Relaxed structures: In0.6875Ga0.3125As/In0.1875Al0.8125As0.875Sb0.125 on InP(001)

Each layer is strained to the substrate's lattice, and an alloy is one quasirandom cell.

A superlattice of the two layers (Al19As46Ga6In23Sb2), relaxed in r2SCAN:
96
Lattice="8.3226 0 0 0 8.3226 0 0 0 35.2164" pbc="T T T"
In 4.176 4.176 0.711
In 8.305 4.162 0.683
Ga 4.173 8.311 0.68
In 8.31 8.321 0.729
As 2.201 0.01 2.169
As 2.073 4.152 2.232
As 6.119 8.321 2.19
As 6.248 4.159 2.26
In 2.125 2.076 3.798
In 6.197 2.073 3.805
In 2.125 6.246 3.775
In 6.203 6.248 3.779
As 0.001 2.069 5.32
As 8.316 6.257 5.281
As 4.159 2.185 5.45
As 4.175 6.143 5.406
Ga 4.176 4.187 6.896
In 8.299 4.183 6.871
In 4.18 8.307 6.872
In 8.297 8.305 6.871
As 2.179 4.26 8.328
As 6.136 4.163 8.412
As 2.077 8.226 8.384
As 6.238 0.002 8.47
In 2.108 2.086 9.798
Ga 6.2 2.079 9.811
Ga 2.115 6.244 9.796
Ga 6.21 6.245 9.805
As 0.004 6.221 11.111
As 8.222 2.102 11.19
As 4.161 6.337 11.218
As 4.249 1.982 11.299
In 4.174 4.18 12.71
In 8.306 4.182 12.744
Ga 4.181 8.303 12.734
In 8.311 8.303 12.709
As 2.177 8.322 14.186
As 6.152 8.31 14.211
As 2.099 4.159 14.265
As 6.221 4.166 14.286
In 2.128 2.068 15.814
In 6.199 2.068 15.817
In 6.204 6.249 15.81
In 2.128 6.253 15.812
As 0.002 2.167 17.339
As 8.315 6.154 17.324
As 4.164 2.071 17.473
As 4.181 6.245 17.454
Al 4.178 4.168 18.802
Al 8.309 4.171 18.766
Al 4.189 8.31 18.801
In 8.292 8.314 18.786
As 2.077 4.251 20.117
As 6.248 4.147 20.2
As 2.178 8.226 20.17
As 6.144 0.015 20.296
In 2.094 2.075 21.603
Al 6.229 2.097 21.645
Al 2.103 6.243 21.578
Al 6.225 6.225 21.583
As 0.002 6.262 22.909
As 4.165 6.247 22.974
As 4.241 2.069 23.107
As 8.245 2.06 23.078
Al 0.062 4.216 24.302
Al 4.094 4.193 24.344
Al 4.188 8.284 24.431
Al 8.305 8.264 24.391
As 2.069 4.284 25.711
As 2.066 8.207 25.736
Sb 6.25 4.187 25.827
As 6.27 8.282 25.839
In 2.014 2.097 27.165
Al 2.085 6.235 27.234
Al 6.333 1.985 27.256
Al 6.239 6.323 27.336
As 0.013 6.158 28.622
As 8.253 2.172 28.745
As 4.151 6.259 28.682
Sb 4.229 2.064 28.808
Al 8.287 4.211 30.146
Al 4.183 4.303 30.193
Al 4.163 8.18 30.222
In 8.314 8.286 30.152
As 2.073 4.291 31.497
As 6.234 4.206 31.608
As 2.16 8.2 31.596
As 6.156 8.284 31.66
In 2.12 2.099 32.966
Al 6.203 2.078 32.964
Al 2.088 6.234 33.023
Al 6.231 6.247 33.038
As 8.222 2.071 34.348
As 0.003 6.252 34.336
As 4.157 6.316 34.409
As 4.262 2.005 34.469
